Relaxed structures: R-3m GeSb2Te4(0001) on I41/amd CaCrO4(100)

6 cells of GeSb2Te4(0001) on 2 of CaCrO4(100), with [10-10] along [010]; the film is strained by −2.1% and −2.2% in the plane and +2.3% along its normal. The learned potential PET-MAD placed the film on the substrate, for up to three pairs of terminations. DFT then relaxed up to 6 Å on each side of the interface, with the rest of the substrate held and the rest of the film rigid, and the same atoms of each slab alone.

The strained slab of R-3m GeSb2Te4(0001) alone (12 Ge, 24 Sb and 48 Te atoms), relaxed in r2SCAN+rVV10:
84
Lattice="0 7.2173 0 -12.5123 0 0 0 0 38.4" pbc="T T F"
Te -10.174 1.831 6.684
Te -6.004 1.831 6.683
Te -1.834 1.831 6.684
Te -12.26 5.44 6.684
Te -8.089 5.44 6.683
Te -3.919 5.44 6.683
Sb -12.259 3.022 8.416
Sb -8.088 3.023 8.416
Sb -3.919 3.023 8.416
Sb -10.174 6.631 8.415
Sb -6.004 6.632 8.415
Sb -1.833 6.631 8.415
Te -12.26 0.617 10.46
Te -8.09 0.617 10.46
Te -3.919 0.617 10.46
Te -10.175 4.226 10.46
Te -6.005 4.226 10.46
Te -1.834 4.226 10.46
Ge -10.175 1.812 12.169
Ge -6.004 1.812 12.169
Ge -1.833 1.812 12.169
Ge -12.26 5.421 12.169
Ge -8.089 5.421 12.169
Ge -3.918 5.421 12.169
Te -12.261 3.016 13.892
Te -8.09 3.016 13.892
Te -3.919 3.016 13.892
Te -10.175 6.624 13.892
Te -6.005 6.624 13.892
Te -1.834 6.624 13.892
Sb -12.26 0.608 15.943
Sb -8.089 0.608 15.943
Sb -3.918 0.608 15.943
Sb -10.174 4.217 15.943
Sb -6.003 4.217 15.943
Sb -1.833 4.217 15.943
Te -10.175 1.812 17.683
Te -6.005 1.812 17.683
Te -1.834 1.812 17.683
Te -12.261 5.42 17.683
Te -8.09 5.42 17.683
Te -3.919 5.42 17.683
Te -12.261 3.019 20.724
Te -8.09 3.019 20.724
Te -3.919 3.019 20.724
Te -10.175 6.628 20.724
Te -6.004 6.628 20.724
Te -1.834 6.628 20.724
Sb -12.26 0.611 22.463
Sb -8.089 0.611 22.463
Sb -3.918 0.611 22.463
Sb -10.174 4.22 22.463
Sb -6.004 4.22 22.463
Sb -1.833 4.22 22.463
Te -10.175 1.815 24.514
Te -6.005 1.815 24.514
Te -1.834 1.815 24.514
Te -12.261 5.424 24.514
Te -8.09 5.424 24.514
Te -3.919 5.424 24.514
Ge -12.26 3.015 26.237
Ge -8.089 3.015 26.237
Ge -3.918 3.015 26.237
Ge -10.175 6.623 26.237
Ge -6.004 6.623 26.237
Ge -1.833 6.623 26.237
Te -12.26 0.612 27.927
Te -8.089 0.612 27.927
Te -3.918 0.612 27.927
Te -10.174 4.221 27.927
Te -6.004 4.221 27.927
Te -1.833 4.221 27.927
Sb -10.169 1.813 29.98
Sb -5.998 1.813 29.98
Sb -1.828 1.813 29.98
Sb -12.255 5.422 29.98
Sb -8.084 5.422 29.98
Sb -3.913 5.422 29.98
Te -12.259 3.016 31.719
Te -8.088 3.016 31.719
Te -3.917 3.016 31.719
Te -10.174 6.624 31.719
Te -6.003 6.624 31.719
Te -1.832 6.624 31.719
